Relaxed structures: Cmcm Y3Ge4(001) on P-3m1 SrMg2As2(0001)

6 cells of Y3Ge4(001) on 8 of SrMg2As2(0001), with [110] along [5-4-10]; the film is strained by +3.2% and +0.3% in the plane and −1.0% along its normal. The learned potential PET-MAD placed the film on the substrate, for up to three pairs of terminations. DFT then relaxed up to 6 Å on each side of the interface, with the rest of the substrate held and the rest of the film rigid, and the same atoms of each slab alone.

The interface (48 As, 48 Ge, 48 Mg, 24 Sr and 36 Y atoms), relaxed in r2SCAN+rVV10:
204
Lattice="-2.201 11.4367 0 -11.0049 -3.8122 0 0 0 48" pbc="T T F"
Mg -8.808 -2.538 6.657
Mg -11.009 1.274 6.657
Mg -6.607 1.274 6.657
Mg -2.205 1.274 6.657
Mg -8.808 5.087 6.657
Mg -4.406 5.087 6.657
Mg -6.607 8.899 6.657
Mg -2.205 8.899 6.657
As -11.008 -1.269 7.243
As -6.606 -1.269 7.243
As -8.807 2.544 7.243
As -4.405 2.544 7.243
As -11.008 6.356 7.243
As -6.606 6.356 7.243
As -2.204 6.356 7.243
As -4.405 10.168 7.243
Sr -11.004 -3.808 9.254
Sr -8.803 0.004 9.254
Sr -4.401 0.004 9.254
Sr -11.004 3.816 9.254
Sr -6.602 3.816 9.254
Sr -2.2 3.816 9.254
Sr -8.803 7.629 9.254
Sr -4.401 7.629 9.254
As -8.804 -2.541 11.173
As -11.005 1.271 11.173
As -6.603 1.271 11.173
As -2.201 1.271 11.173
As -8.804 5.083 11.173
As -4.402 5.083 11.173
As -6.603 8.895 11.173
As -2.201 8.895 11.173
Mg -11.005 -1.271 11.98
Mg -6.603 -1.271 11.98
Mg -8.804 2.542 11.98
Mg -4.402 2.541 11.98
Mg -11.005 6.354 11.98
Mg -6.603 6.354 11.98
Mg -2.201 6.354 11.98
Mg -4.402 10.166 11.98
Mg -8.804 -2.541 13.878
Mg -11.005 1.271 13.878
Mg -6.603 1.271 13.878
Mg -2.201 1.271 13.878
Mg -8.804 5.083 13.878
Mg -4.402 5.083 13.878
Mg -6.603 8.895 13.878
Mg -2.201 8.895 13.878
As -11.005 -1.271 14.685
As -6.603 -1.271 14.685
As -8.804 2.542 14.685
As -4.402 2.541 14.685
As -11.005 6.354 14.685
As -6.603 6.354 14.685
As -2.201 6.354 14.685
As -4.402 10.166 14.685
Sr -8.804 0 16.623
Sr -4.402 0 16.623
Sr 0 0 16.623
Sr -11.005 3.812 16.623
Sr -6.603 3.812 16.623
Sr -2.201 3.812 16.623
Sr -8.804 7.625 16.623
Sr -4.402 7.624 16.623
As -8.804 -2.541 18.562
As -11.005 1.271 18.562
As -6.603 1.271 18.562
As -2.201 1.271 18.562
As -8.804 5.083 18.562
As -4.402 5.083 18.562
As -6.603 8.895 18.562
As -2.201 8.895 18.562
Mg -11.005 -1.271 19.368
Mg -6.603 -1.271 19.368
Mg -8.804 2.542 19.368
Mg -4.402 2.541 19.368
Mg -11.005 6.354 19.368
Mg -6.603 6.354 19.368
Mg -2.201 6.354 19.368
Mg -4.402 10.166 19.368
Mg -8.804 -2.541 21.267
Mg -11.005 1.271 21.267
Mg -6.603 1.271 21.267
Mg -2.201 1.271 21.267
Mg -8.804 5.083 21.267
Mg -4.402 5.083 21.267
Mg -6.603 8.895 21.267
Mg -2.201 8.895 21.267
As -6.609 6.342 22.045
As -11.014 6.37 22.045
As -10.996 -1.255 22.113
As -6.617 -1.245 22.113
As -8.787 2.512 22.068
As -4.383 2.524 22.099
As -2.198 6.326 22.052
As -4.422 10.192 22.077
Sr -6.563 3.745 23.942
Sr -10.969 3.786 23.855
Sr -4.424 7.629 23.877
Sr -0.016 0.064 24.042
Sr -8.838 7.664 23.962
Sr -4.428 -0.007 24.14
Sr -2.182 3.783 24.055
Sr -8.822 0.016 24.153
As -8.739 5.138 25.629
As -2.183 8.921 25.569
As -4.266 5.192 25.89
As -6.673 8.74 25.975
As -10.95 1.399 26.081
As -6.659 1.343 26.203
As -8.914 -2.75 26.305
As -2.306 1.182 26.267
Mg -6.537 6.164 26.392
Mg -10.956 6.021 26.479
Mg -2.113 6.561 26.5
Mg -4.341 9.874 26.638
Mg -6.673 -1.377 26.855
Mg -8.81 2.974 26.986
Mg -11.269 -1.111 27.119
Mg -4.565 2.913 27.165
Y -8.479 6.843 28.77
Y -12.447 7.453 28.839
Ge -6.741 4.341 28.947
Y -4.303 6.043 28.892
Y -3.164 0.43 28.972
Y -7.137 1.035 29.018
Y -11.197 1.593 28.978
Ge -10.833 4.908 29.024
Ge -9.443 -0.902 29.118
Ge -2.542 3.536 29.07
Ge -5.482 -1.521 29.207
Ge -3.791 9.28 29.173
Y -8.849 3.742 30.936
Y -4.784 3.099 31.007
Ge -2.392 5.185 31.012
Ge -6.46 5.871 30.958
Ge -10.476 6.513 30.957
Y -1.882 8.148 31.046
Ge -3.469 10.936 31.035
Ge -5.293 0.135 31.09
Ge -9.334 0.754 31.072
Y -0.727 2.437 31.096
Y -7.724 -2.009 31.152
Y -5.91 8.788 31.17
Ge -6.71 4.187 33.012
Ge -10.724 4.809 33.026
Ge -5.608 -1.53 33.116
Ge -9.64 -0.896 33.102
Ge -2.675 3.543 33.063
Ge -3.746 9.26 33.082
Y -3.194 0.422 33.24
Y -7.245 1.084 33.224
Y -11.274 1.69 33.216
Y -4.306 6.099 33.217
Y -8.347 6.73 33.22
Y -12.362 7.379 33.232
Ge -7.843 -2.516 34.584
Ge -0.873 1.932 34.584
Ge -4.908 2.567 34.584
Ge -8.943 3.202 34.584
Ge -1.973 7.65 34.584
Ge -6.008 8.285 34.584
Y -5.501 -1.024 35.963
Y -9.536 -0.389 35.963
Y -2.566 4.059 35.963
Y -6.601 4.694 35.963
Y -10.637 5.329 35.963
Y -3.667 9.777 35.963
Ge -3.108 0.927 36.115
Ge -7.143 1.562 36.115
Ge -11.179 2.198 36.115
Ge -4.209 6.645 36.115
Ge -8.244 7.281 36.115
Ge -12.279 7.916 36.115
Y -0.956 1.419 38.042
Y -4.991 2.054 38.042
Y -9.026 2.689 38.042
Y -2.057 7.137 38.042
Y -6.092 7.772 38.042
Y -10.127 8.408 38.042
Ge -3.394 -0.779 38.155
Ge -7.429 -0.143 38.155
Ge -11.464 0.492 38.155
Ge -4.495 4.94 38.155
Ge -8.53 5.575 38.155
Ge -12.565 6.21 38.155
Ge -3.105 0.938 40.054
Ge -7.14 1.573 40.054
Ge -11.175 2.208 40.054
Ge -4.205 6.656 40.054
Ge -8.241 7.291 40.054
Ge -12.276 7.927 40.054
Y -5.512 -1.081 40.27
Y -9.547 -0.446 40.27
Y -2.577 4.002 40.27
Y -6.612 4.637 40.27
Y -10.647 5.273 40.27
Y -3.678 9.72 40.27
Ge -0.979 1.31 41.371
Ge -5.014 1.946 41.371
Ge -9.049 2.581 41.371
Ge -2.079 7.029 41.371
Ge -6.114 7.664 41.371
Ge -10.15 8.299 41.371

The strained slab of Cmcm Y3Ge4(001) alone (48 Ge and 36 Y atoms), relaxed in r2SCAN+rVV10:
84
Lattice="-2.201 11.4367 0 -11.0049 -3.8122 0 0 0 25.6" pbc="T T F"
Ge -5.574 -1.447 6.623
Ge -9.61 -0.811 6.623
Y -3.207 0.382 6.646
Y -7.242 1.018 6.646
Y -11.277 1.653 6.646
Ge -2.64 3.636 6.623
Ge -6.675 4.272 6.623
Ge -10.71 4.907 6.623
Y -4.307 6.101 6.646
Y -8.342 6.736 6.646
Y -12.377 7.371 6.646
Ge -3.74 9.354 6.623
Ge -5.307 0.128 8.629
Ge -9.342 0.763 8.629
Ge -2.373 5.211 8.629
Ge -6.408 5.846 8.629
Ge -10.443 6.481 8.629
Ge -3.473 10.929 8.629
Y -7.734 -1.992 8.671
Y -0.764 2.456 8.671
Y -4.799 3.091 8.671
Y -8.834 3.727 8.671
Y -1.864 8.174 8.671
Y -5.9 8.809 8.671
Ge -5.605 -1.562 10.68
Ge -9.64 -0.926 10.68
Ge -2.671 3.521 10.68
Ge -6.706 4.157 10.68
Ge -10.741 4.792 10.68
Ge -3.771 9.24 10.68
Y -3.197 0.382 10.826
Y -7.232 1.018 10.826
Y -11.268 1.653 10.826
Y -4.298 6.101 10.826
Y -8.333 6.736 10.826
Y -12.368 7.371 10.826
Ge -7.847 -2.549 12.185
Ge -0.877 1.898 12.185
Ge -4.912 2.534 12.185
Ge -8.947 3.169 12.185
Ge -1.978 7.617 12.185
Ge -6.013 8.252 12.185
Y -5.505 -1.058 13.563
Y -9.541 -0.422 13.563
Y -2.571 4.025 13.563
Y -6.606 4.661 13.563
Y -10.641 5.296 13.563
Y -3.671 9.744 13.563
Ge -3.112 0.894 13.715
Ge -7.148 1.529 13.715
Ge -11.183 2.164 13.715
Ge -4.213 6.612 13.715
Ge -8.248 7.247 13.715
Ge -12.283 7.883 13.715
Y -0.96 1.385 15.642
Y -4.995 2.021 15.642
Y -9.031 2.656 15.642
Y -2.061 7.104 15.642
Y -6.096 7.739 15.642
Y -10.131 8.374 15.642
Ge -3.399 -0.812 15.756
Ge -7.434 -0.177 15.756
Ge -11.469 0.459 15.756
Ge -4.499 4.906 15.756
Ge -8.534 5.542 15.756
Ge -12.569 6.177 15.756
Ge -3.109 0.904 17.655
Ge -7.144 1.54 17.655
Ge -11.18 2.175 17.655
Ge -4.21 6.623 17.655
Ge -8.245 7.258 17.655
Ge -12.28 7.893 17.655
Y -5.516 -1.114 17.87
Y -9.551 -0.479 17.87
Y -2.581 3.969 17.87
Y -6.617 4.604 17.87
Y -10.652 5.239 17.87
Y -3.682 9.687 17.87
Ge -0.983 1.277 18.971
Ge -5.018 1.912 18.971
Ge -9.053 2.548 18.971
Ge -2.084 6.995 18.971
Ge -6.119 7.631 18.971
Ge -10.154 8.266 18.971

The interface (48 As, 48 Ge, 48 Mg, 24 Sr and 36 Y atoms), relaxed in r2SCAN+rVV10:
204
Lattice="-2.201 11.4367 0 -11.0049 -3.8122 0 0 0 48" pbc="T T F"
Mg -8.808 -2.538 6.759
Mg -11.009 1.274 6.759
Mg -6.607 1.274 6.759
Mg -2.205 1.274 6.759
Mg -8.808 5.087 6.759
Mg -4.406 5.087 6.759
Mg -6.607 8.899 6.759
Mg -2.205 8.899 6.759
As -11.008 -1.269 7.345
As -6.606 -1.269 7.345
As -8.807 2.544 7.345
As -4.405 2.544 7.345
As -11.008 6.356 7.345
As -6.606 6.356 7.345
As -2.204 6.356 7.345
As -4.405 10.168 7.345
Sr -11.004 -3.808 9.356
Sr -8.803 0.004 9.356
Sr -4.401 0.004 9.356
Sr -11.004 3.816 9.356
Sr -6.602 3.816 9.356
Sr -2.2 3.816 9.356
Sr -8.803 7.629 9.356
Sr -4.401 7.629 9.356
As -8.804 -2.541 11.275
As -11.005 1.271 11.275
As -6.603 1.271 11.275
As -2.201 1.271 11.275
As -8.804 5.083 11.275
As -4.402 5.083 11.275
As -6.603 8.895 11.275
As -2.201 8.895 11.275
Mg -11.005 -1.271 12.081
Mg -6.603 -1.271 12.081
Mg -8.804 2.542 12.081
Mg -4.402 2.541 12.081
Mg -11.005 6.354 12.081
Mg -6.603 6.354 12.081
Mg -2.201 6.354 12.081
Mg -4.402 10.166 12.081
Mg -8.804 -2.541 13.98
Mg -11.005 1.271 13.98
Mg -6.603 1.271 13.98
Mg -2.201 1.271 13.98
Mg -8.804 5.083 13.98
Mg -4.402 5.083 13.98
Mg -6.603 8.895 13.98
Mg -2.201 8.895 13.98
As -11.005 -1.271 14.786
As -6.603 -1.271 14.786
As -8.804 2.542 14.786
As -4.402 2.541 14.786
As -11.005 6.354 14.786
As -6.603 6.354 14.786
As -2.201 6.354 14.786
As -4.402 10.166 14.786
Sr -8.804 0 16.725
Sr -4.402 0 16.725
Sr 0 0 16.725
Sr -11.005 3.812 16.725
Sr -6.603 3.812 16.725
Sr -2.201 3.812 16.725
Sr -8.804 7.625 16.725
Sr -4.402 7.624 16.725
As -8.804 -2.541 18.663
As -11.005 1.271 18.663
As -6.603 1.271 18.663
As -2.201 1.271 18.663
As -8.804 5.083 18.663
As -4.402 5.083 18.663
As -6.603 8.895 18.663
As -2.201 8.895 18.663
Mg -11.005 -1.271 19.47
Mg -6.603 -1.271 19.47
Mg -8.804 2.542 19.47
Mg -4.402 2.541 19.47
Mg -11.005 6.354 19.47
Mg -6.603 6.354 19.47
Mg -2.201 6.354 19.47
Mg -4.402 10.166 19.47
Mg -8.804 -2.541 21.369
Mg -11.005 1.271 21.369
Mg -6.603 1.271 21.369
Mg -2.201 1.271 21.369
Mg -8.804 5.083 21.369
Mg -4.402 5.083 21.369
Mg -6.603 8.895 21.369
Mg -2.201 8.895 21.369
As -11.017 -1.268 22.137
As -10.989 6.362 22.14
As -6.566 -1.272 22.178
As -4.418 2.528 22.217
As -8.771 2.55 22.154
As -6.583 6.341 22.209
As -2.229 6.357 22.163
As -4.434 10.166 22.199
Sr -8.761 -0.017 23.981
Sr -0.038 0.013 24.03
Sr -11 3.819 23.983
Sr -2.257 3.81 24.124
Sr -8.733 7.612 24.066
Sr -6.583 3.799 24.193
Sr -4.4 7.652 24.219
Sr -4.404 0.014 24.268
As -8.807 -2.626 25.715
As -11.009 1.239 25.651
As -2.119 8.995 25.927
As -8.843 4.88 26.106
As -6.67 1.149 26.333
As -2.12 1.447 26.287
As -4.36 5.227 26.366
As -6.634 8.932 26.376
Mg -10.776 -1.188 26.542
Mg -10.884 6.37 26.529
Mg -8.97 2.324 26.704
Mg -1.938 6.474 26.69
Mg -4.254 10.28 26.918
Mg -6.902 -1.503 27.016
Mg -6.848 6.284 27.136
Mg -4.526 2.63 27.156
Ge -9.416 7.298 28.933
Ge -9.769 -0.916 29.041
Ge -6.733 4.066 29.09
Y -1.722 2.93 29.223
Ge -1.251 6.159 29.216
Ge -4.092 0.893 29.269
Y -7.065 1.129 29.303
Y -9.747 4.399 29.266
Y -4.21 6.043 29.253
Y -12.414 7.508 29.256
Y -6.716 9.268 29.293
Ge -3.738 9.311 29.329
Ge -7.56 -1.847 30.007
Ge -10.052 1.394 30.116
Ge -7.203 6.387 30.145
Ge -4.559 3.243 30.369
Ge -12.543 4.656 30.489
Ge -1.905 0.201 30.594
Y -9.922 -1.121 32.008
Y -9.554 7.136 31.994
Y -4.441 0.756 32.144
Y -6.995 3.942 32.065
Y -1.487 5.847 32.074
Y -4.069 9.013 32.142
Ge -1.955 2.832 32.229
Ge -9.997 4.104 32.24
Ge -4.529 5.986 32.241
Ge -12.57 7.289 32.233
Ge -7.462 0.917 32.258
Ge -7.103 9.164 32.255
Ge -9.134 -3.138 34.182
Y -6.849 -1.225 34.183
Ge -3.632 -1.232 34.182
Ge -11.702 0.039 34.182
Y -1.347 0.682 34.183
Ge -6.2 1.945 34.182
Y -9.417 1.952 34.183
Y -3.915 3.858 34.183
Y -11.985 5.129 34.183
Ge -8.768 5.122 34.182
Y -6.483 7.035 34.183
Ge -3.265 7.028 34.182
Ge -7.496 0.894 36.173
Ge -1.994 2.8 36.173
Ge -10.064 4.071 36.173
Ge -4.562 5.977 36.173
Ge -12.632 7.248 36.173
Ge -7.13 9.154 36.173
Y -9.942 -1.141 36.322
Y -4.439 0.765 36.322
Y -7.007 3.942 36.322
Y -1.505 5.848 36.322
Y -9.575 7.119 36.322
Y -4.073 9.025 36.322
Ge -7.276 -1.589 37.735
Ge -1.774 0.317 37.735
Ge -9.844 1.587 37.735
Ge -4.342 3.494 37.735
Ge -12.412 4.764 37.735
Ge -6.91 6.671 37.735
Y -7.163 1.151 39.101
Y -1.66 3.057 39.101
Y -9.731 4.328 39.101
Y -4.228 6.234 39.101
Y -12.298 7.505 39.101
Y -6.796 9.411 39.101
Ge -9.604 -0.872 39.216
Ge -4.101 1.035 39.216
Ge -12.171 2.305 39.216
Ge -6.669 4.211 39.216
Ge -9.237 7.388 39.216
Ge -3.734 9.294 39.216
Y -7.735 -1.984 41.173
Y -2.232 -0.078 41.173
Y -10.303 1.193 41.173
Y -4.8 3.099 41.173
Y -7.368 6.276 41.173
Y -1.865 8.182 41.173
Ge -10.764 -1.82 41.281
Ge -5.261 0.086 41.281
Ge -7.829 3.263 41.281
Ge -2.326 5.169 41.281
Ge -10.397 6.44 41.281
Ge -4.894 8.346 41.281

The strained slab of Cmcm Y3Ge4(001) alone (48 Ge and 36 Y atoms), relaxed in r2SCAN+rVV10:
84
Lattice="-2.201 11.4367 0 -11.0049 -3.8122 0 0 0 25.6" pbc="T T F"
Ge -9.81 -1.085 6.623
Ge -4.308 0.821 6.623
Ge -6.875 3.998 6.623
Ge -1.373 5.904 6.623
Ge -9.443 7.175 6.623
Ge -3.941 9.081 6.623
Y -7.246 1.04 7.125
Y -1.744 2.946 7.125
Y -9.814 4.217 7.125
Y -4.311 6.123 7.125
Y -12.382 7.394 7.125
Y -6.879 9.3 7.125
Ge -7.66 -1.967 7.721
Ge -2.157 -0.06 7.721
Ge -10.227 1.21 7.721
Ge -4.725 3.116 7.721
Ge -7.293 6.293 7.721
Ge -1.79 8.199 7.721
Y -9.887 -1.142 9.72
Y -4.384 0.764 9.72
Y -6.952 3.941 9.72
Y -1.45 5.847 9.72
Y -9.52 7.118 9.72
Y -4.017 9.024 9.72
Ge -7.405 0.92 9.983
Ge -1.903 2.826 9.983
Ge -9.973 4.097 9.983
Ge -4.471 6.003 9.983
Ge -12.541 7.273 9.983
Ge -7.039 9.18 9.983
Ge -9.067 -3.117 11.879
Y -6.782 -1.204 11.88
Ge -3.565 -1.211 11.879
Ge -11.635 0.06 11.879
Y -1.28 0.702 11.88
Y -9.35 1.973 11.88
Ge -6.132 1.966 11.879
Y -3.847 3.879 11.88
Y -11.918 5.15 11.88
Ge -8.7 5.143 11.879
Ge -3.198 7.049 11.879
Y -6.415 7.056 11.88
Ge -7.429 0.915 13.87
Ge -1.926 2.821 13.87
Ge -9.997 4.092 13.87
Ge -4.494 5.998 13.87
Ge -12.565 7.269 13.87
Ge -7.062 9.175 13.87
Y -9.874 -1.12 14.02
Y -4.372 0.786 14.02
Y -6.94 3.963 14.02
Y -1.437 5.869 14.02
Y -9.508 7.14 14.02
Y -4.005 9.046 14.02
Ge -7.209 -1.568 15.432
Ge -1.706 0.338 15.432
Ge -9.777 1.608 15.432
Ge -4.274 3.514 15.432
Ge -12.345 4.785 15.432
Ge -6.842 6.691 15.432
Y -7.095 1.172 16.798
Y -1.593 3.078 16.798
Y -9.663 4.349 16.798
Y -4.161 6.255 16.798
Y -12.231 7.526 16.798
Y -6.729 9.432 16.798
Ge -9.536 -0.851 16.913
Ge -4.034 1.055 16.913
Ge -12.104 2.326 16.913
Ge -6.602 4.232 16.913
Ge -9.169 7.409 16.913
Ge -3.667 9.315 16.913
Y -7.667 -1.963 18.87
Y -2.165 -0.057 18.87
Y -10.235 1.214 18.87
Y -4.733 3.12 18.87
Y -7.301 6.297 18.87
Y -1.798 8.203 18.87
Ge -10.696 -1.799 18.979
Ge -5.194 0.107 18.979
Ge -7.761 3.284 18.979
Ge -2.259 5.19 18.979
Ge -10.329 6.46 18.979
Ge -4.827 8.367 18.979

The interface (48 As, 48 Ge, 48 Mg, 24 Sr and 36 Y atoms), relaxed in r2SCAN+rVV10:
204
Lattice="-2.201 11.4367 0 -11.0049 -3.8122 0 0 0 48" pbc="T T F"
Mg -8.808 -2.538 6.933
Mg -11.009 1.274 6.933
Mg -6.607 1.274 6.933
Mg -2.205 1.274 6.933
Mg -8.808 5.087 6.933
Mg -4.406 5.087 6.933
Mg -6.607 8.899 6.933
Mg -2.205 8.899 6.933
As -11.008 -1.269 7.519
As -6.606 -1.269 7.519
As -8.807 2.544 7.519
As -4.405 2.544 7.519
As -11.008 6.356 7.519
As -6.606 6.356 7.519
As -2.204 6.356 7.519
As -4.405 10.168 7.519
Sr -11.004 -3.808 9.53
Sr -8.803 0.004 9.53
Sr -4.401 0.004 9.53
Sr -11.004 3.816 9.53
Sr -6.602 3.816 9.53
Sr -2.2 3.816 9.53
Sr -8.803 7.629 9.53
Sr -4.401 7.629 9.53
As -8.804 -2.541 11.449
As -11.005 1.271 11.449
As -6.603 1.271 11.449
As -2.201 1.271 11.449
As -8.804 5.083 11.449
As -4.402 5.083 11.449
As -6.603 8.895 11.449
As -2.201 8.895 11.449
Mg -11.005 -1.271 12.256
Mg -6.603 -1.271 12.256
Mg -8.804 2.542 12.256
Mg -4.402 2.541 12.256
Mg -11.005 6.354 12.256
Mg -6.603 6.354 12.256
Mg -2.201 6.354 12.256
Mg -4.402 10.166 12.256
Mg -8.804 -2.541 14.154
Mg -11.005 1.271 14.154
Mg -6.603 1.271 14.154
Mg -2.201 1.271 14.154
Mg -8.804 5.083 14.154
Mg -4.402 5.083 14.154
Mg -6.603 8.895 14.154
Mg -2.201 8.895 14.154
As -11.005 -1.271 14.961
As -6.603 -1.271 14.961
As -8.804 2.542 14.961
As -4.402 2.541 14.961
As -11.005 6.354 14.961
As -6.603 6.354 14.961
As -2.201 6.354 14.961
As -4.402 10.166 14.961
Sr -8.804 0 16.899
Sr -4.402 0 16.899
Sr 0 0 16.899
Sr -11.005 3.812 16.899
Sr -6.603 3.812 16.899
Sr -2.201 3.812 16.899
Sr -8.804 7.625 16.899
Sr -4.402 7.624 16.899
As -8.804 -2.541 18.838
As -11.005 1.271 18.838
As -6.603 1.271 18.838
As -2.201 1.271 18.838
As -8.804 5.083 18.838
As -4.402 5.083 18.838
As -6.603 8.895 18.838
As -2.201 8.895 18.838
Mg -11.005 -1.271 19.644
Mg -6.603 -1.271 19.644
Mg -8.804 2.542 19.644
Mg -4.402 2.541 19.644
Mg -11.005 6.354 19.644
Mg -6.603 6.354 19.644
Mg -2.201 6.354 19.644
Mg -4.402 10.166 19.644
Mg -8.804 -2.541 21.543
Mg -11.005 1.271 21.543
Mg -6.603 1.271 21.543
Mg -2.201 1.271 21.543
Mg -8.804 5.083 21.543
Mg -4.402 5.083 21.543
Mg -6.603 8.895 21.543
Mg -2.201 8.895 21.543
As -8.78 2.53 22.347
As -10.979 6.36 22.337
As -2.205 6.355 22.317
As -4.42 10.196 22.343
As -11.006 -1.272 22.353
As -6.603 -1.285 22.381
As -4.421 2.544 22.364
As -6.625 6.353 22.364
Sr -10.946 3.781 24.208
Sr -2.257 3.853 24.242
Sr -13.154 7.621 24.207
Sr -4.448 7.68 24.214
Sr -8.772 -0.036 24.298
Sr -4.466 0.039 24.337
Sr -6.642 3.848 24.347
Sr -8.801 7.595 24.397
As -2.17 8.889 25.846
As -11.024 1.138 26.024
As -4.378 5.329 26.195
As -2.32 1.379 26.347
As -8.827 -2.745 26.416
As -6.598 1.325 26.409
As -6.562 9.031 26.379
As -8.824 4.961 26.468
Mg -2.062 6.435 26.748
Mg -4.239 10.173 26.805
Mg -10.948 -1.338 26.951
Mg -4.543 2.926 27.04
Mg -11.115 6.095 27.03
Mg -8.959 2.346 27.115
Mg -6.663 -1.262 27.189
Mg -6.602 6.473 27.157
Ge -3.511 0.953 28.602
Ge -9.09 -0.379 28.891
Ge -8.7 7.704 28.957
Ge -11.757 2.741 29.118
Ge -6.112 4.368 29.088
Ge -3.291 9.586 29.234
Y -6.446 1.475 29.48
Y -8.979 4.807 29.613
Y -6.19 9.633 29.562
Ge -11.957 5.11 29.806
Y -11.583 8.097 29.807
Ge -1.327 0.571 29.916
Ge -3.92 3.517 29.934
Y -3.601 6.568 29.874
Ge -6.963 -1.432 30.019
Ge -9.496 1.863 29.965
Y -0.954 3.626 30.015
Ge -6.556 6.752 30.019
Ge -5.609 -0.38 31.933
Ge -10.828 5.986 31.95
Ge -11.159 -2.266 32.015
Y -3.366 1.525 32.046
Ge -8.217 2.795 31.981
Ge -5.295 7.884 32.038
Y -8.878 -0.345 32.072
Y -11.446 2.817 32.124
Y -5.932 4.665 32.096
Ge -2.739 4.754 32.065
Y -8.517 7.874 32.084
Y -3.029 9.8 32.131
Ge -6.95 -1.431 34.008
Ge -1.448 0.475 34.008
Ge -9.518 1.746 34.008
Ge -4.016 3.652 34.008
Ge -12.086 4.923 34.008
Ge -6.584 6.829 34.008
Y -6.461 1.617 34.157
Y -0.959 3.523 34.157
Y -9.029 4.794 34.157
Y -3.527 6.7 34.157
Y -11.597 7.971 34.157
Y -6.094 9.877 34.157
Ge -9.268 -0.697 35.53
Ge -3.765 1.209 35.53
Ge -11.835 2.48 35.53
Ge -6.333 4.386 35.53
Ge -8.901 7.563 35.53
Ge -3.398 9.469 35.53
Y -6.586 -1.134 36.918
Y -1.083 0.772 36.918
Y -9.154 2.042 36.918
Y -3.651 3.949 36.918
Y -11.721 5.219 36.918
Y -6.219 7.125 36.918
Ge -11.592 0.024 37.041
Ge -6.089 1.93 37.041
Ge -8.657 5.107 37.041
Ge -3.155 7.013 37.041
Ge -11.225 8.283 37.041
Ge -5.722 10.19 37.041
Y -9.722 -1.09 39.068
Ge -7.407 0.834 39.076
Y -4.219 0.816 39.068
Ge -1.905 2.74 39.076
Ge -9.975 4.011 39.076
Y -6.787 3.993 39.068
Ge -4.472 5.917 39.076
Y -1.284 5.899 39.068
Ge -12.543 7.188 39.076
Y -9.355 7.17 39.068
Ge -7.04 9.094 39.076
Y -3.852 9.076 39.068
Y -6.531 -1.088 41.092
Ge -11.662 -0.049 41.1
Y -1.028 0.818 41.092
Ge -6.159 1.857 41.1
Y -9.099 2.089 41.092
Y -3.596 3.995 41.092
Ge -8.727 5.034 41.1
Y -11.667 5.266 41.092
Ge -3.225 6.94 41.1
Y -6.164 7.172 41.092
Ge -11.295 8.211 41.1
Ge -5.792 10.117 41.1

The strained slab of Cmcm Y3Ge4(001) alone (48 Ge and 36 Y atoms), relaxed in r2SCAN+rVV10:
84
Lattice="-2.201 11.4367 0 -11.0049 -3.8122 0 0 0 25.6" pbc="T T F"
Ge -9.045 -0.503 6.735
Ge -3.542 1.403 6.735
Ge -11.612 2.674 6.736
Ge -6.11 4.58 6.735
Ge -8.678 7.757 6.735
Ge -3.175 9.663 6.735
Ge -6.909 -1.39 7.747
Ge -1.407 0.516 7.747
Ge -9.477 1.787 7.747
Ge -3.974 3.693 7.747
Ge -12.045 4.964 7.747
Ge -6.542 6.87 7.747
Y -6.446 1.665 7.798
Y -0.944 3.571 7.798
Y -9.014 4.842 7.798
Y -3.512 6.748 7.798
Y -11.582 8.018 7.798
Y -6.079 9.925 7.798
Ge -11.195 -2.26 9.879
Ge -5.693 -0.354 9.879
Ge -8.261 2.822 9.879
Ge -2.758 4.729 9.879
Ge -10.829 5.999 9.879
Ge -5.326 7.905 9.879
Y -8.898 -0.362 9.951
Y -3.396 1.544 9.951
Y -11.466 2.815 9.951
Y -5.964 4.721 9.951
Y -8.532 7.898 9.951
Y -3.029 9.804 9.951
Ge -6.964 -1.412 11.883
Ge -1.461 0.494 11.883
Ge -9.531 1.764 11.883
Ge -4.029 3.671 11.883
Ge -12.099 4.941 11.883
Ge -6.597 6.847 11.883
Y -6.474 1.636 12.032
Y -0.972 3.542 12.032
Y -9.042 4.813 12.032
Y -3.54 6.719 12.032
Y -11.61 7.99 12.032
Y -6.108 9.896 12.032
Ge -9.281 -0.679 13.404
Ge -3.778 1.227 13.404
Ge -11.848 2.498 13.404
Ge -6.346 4.404 13.404
Ge -8.914 7.581 13.404
Ge -3.411 9.487 13.404
Y -6.599 -1.116 14.792
Y -1.097 0.79 14.792
Y -9.167 2.061 14.792
Y -3.664 3.967 14.792
Y -11.735 5.238 14.792
Y -6.232 7.144 14.792
Ge -11.605 0.042 14.916
Ge -6.102 1.948 14.916
Ge -8.67 5.125 14.916
Ge -3.168 7.031 14.916
Ge -11.238 8.302 14.916
Ge -5.736 10.208 14.916
Y -9.735 -1.072 16.942
Y -4.232 0.834 16.942
Y -6.8 4.011 16.942
Y -1.298 5.917 16.942
Y -9.368 7.188 16.942
Y -3.865 9.094 16.942
Ge -7.42 0.852 16.951
Ge -1.918 2.758 16.951
Ge -9.988 4.029 16.951
Ge -4.486 5.935 16.951
Ge -12.556 7.206 16.951
Ge -7.053 9.112 16.951
Y -6.544 -1.069 18.967
Ge -11.675 -0.03 18.975
Y -1.042 0.837 18.967
Ge -6.172 1.876 18.975
Y -9.112 2.108 18.967
Y -3.61 4.014 18.967
Ge -8.74 5.053 18.975
Y -11.68 5.284 18.967
Ge -3.238 6.959 18.975
Y -6.177 7.191 18.967
Ge -11.308 8.229 18.975
Ge -5.806 10.136 18.975
